Relaxed surfaces of Ti4ZnN2 (P63/mmc)

Miller indices refer to the conventional cell with roughly a = 3.0 Å, c = 23.1 Å. A slab's termination, or an adsorbate's site, needn't be the most stable one. Unless it was free, the lattice is the bulk crystal's, which may come from another functional.

A (0001) slab with H added as an adsorbate (HN12Ti24Zn6), relaxed in RPBE with the first 33 atoms held:
43
Lattice="0 5.2637 0 -4.5585 2.6318 0 0 0 35.6228" pbc="T T F"
Zn -3.039 1.755 6.162
Zn 0 1.755 6.162
Zn -1.519 4.386 6.162
Ti -1.519 0.877 8.331
Ti -3.039 3.509 8.331
Ti 0 3.509 8.331
N 0 0 9.485
N -1.519 2.632 9.485
N -3.039 5.264 9.485
Ti -3.039 1.755 10.656
Ti 0 1.755 10.656
Ti -1.519 4.386 10.656
Ti -1.519 0.877 13.136
Ti -3.039 3.509 13.136
Ti 0 3.509 13.136
N 0 0 14.307
N -1.519 2.632 14.307
N -3.039 5.264 14.307
Ti -3.039 1.755 15.431
Ti 0 1.755 15.431
Ti -1.519 4.386 15.431
Zn -1.519 0.877 17.691
Zn -3.039 3.509 17.691
Zn 0 3.509 17.691
Ti -3.039 1.755 19.951
Ti 0 1.755 19.951
Ti -1.519 4.386 19.951
N 0 0 21.076
N -1.519 2.632 21.076
N -3.039 5.264 21.076
Ti -1.519 0.877 22.247
Ti -3.039 3.509 22.247
Ti 0 3.509 22.247
Ti -3.036 1.753 24.723
Ti -4.556 4.385 24.741
Ti -1.517 4.385 24.741
N -4.549 2.627 25.897
N -1.523 2.627 25.897
N -3.036 5.27 25.897
Ti -1.531 0.884 27.026
Ti -3.036 3.491 27.026
Ti -4.542 6.148 27.026
H -3.036 1.753 28.021

A (0001) slab with H added as an adsorbate (HN12Ti24Zn6), relaxed in RPBE with the first 33 atoms held:
43
Lattice="0 5.2637 0 -4.5585 2.6318 0 0 0 35.6228" pbc="T T F"
Zn -3.039 1.755 6.162
Zn 0 1.755 6.162
Zn -1.519 4.386 6.162
Ti -1.519 0.877 8.331
Ti -3.039 3.509 8.331
Ti 0 3.509 8.331
N 0 0 9.485
N -1.519 2.632 9.485
N -3.039 5.264 9.485
Ti -3.039 1.755 10.656
Ti 0 1.755 10.656
Ti -1.519 4.386 10.656
Ti -1.519 0.877 13.136
Ti -3.039 3.509 13.136
Ti 0 3.509 13.136
N 0 0 14.307
N -1.519 2.632 14.307
N -3.039 5.264 14.307
Ti -3.039 1.755 15.431
Ti 0 1.755 15.431
Ti -1.519 4.386 15.431
Zn -1.519 0.877 17.691
Zn -3.039 3.509 17.691
Zn 0 3.509 17.691
Ti -3.039 1.755 19.951
Ti 0 1.755 19.951
Ti -1.519 4.386 19.951
N 0 0 21.076
N -1.519 2.632 21.076
N -3.039 5.264 21.076
Ti -1.519 0.877 22.247
Ti -3.039 3.509 22.247
Ti 0 3.509 22.247
Ti -3.023 1.745 24.732
Ti 0 1.773 24.732
Ti -1.536 4.377 24.732
N 0 0 25.819
N -1.519 2.632 25.932
N -3.039 5.264 25.932
Ti -1.47 0.849 27.046
Ti -3.088 3.481 27.046
Ti 0 3.566 27.046
H 0 0 28.195
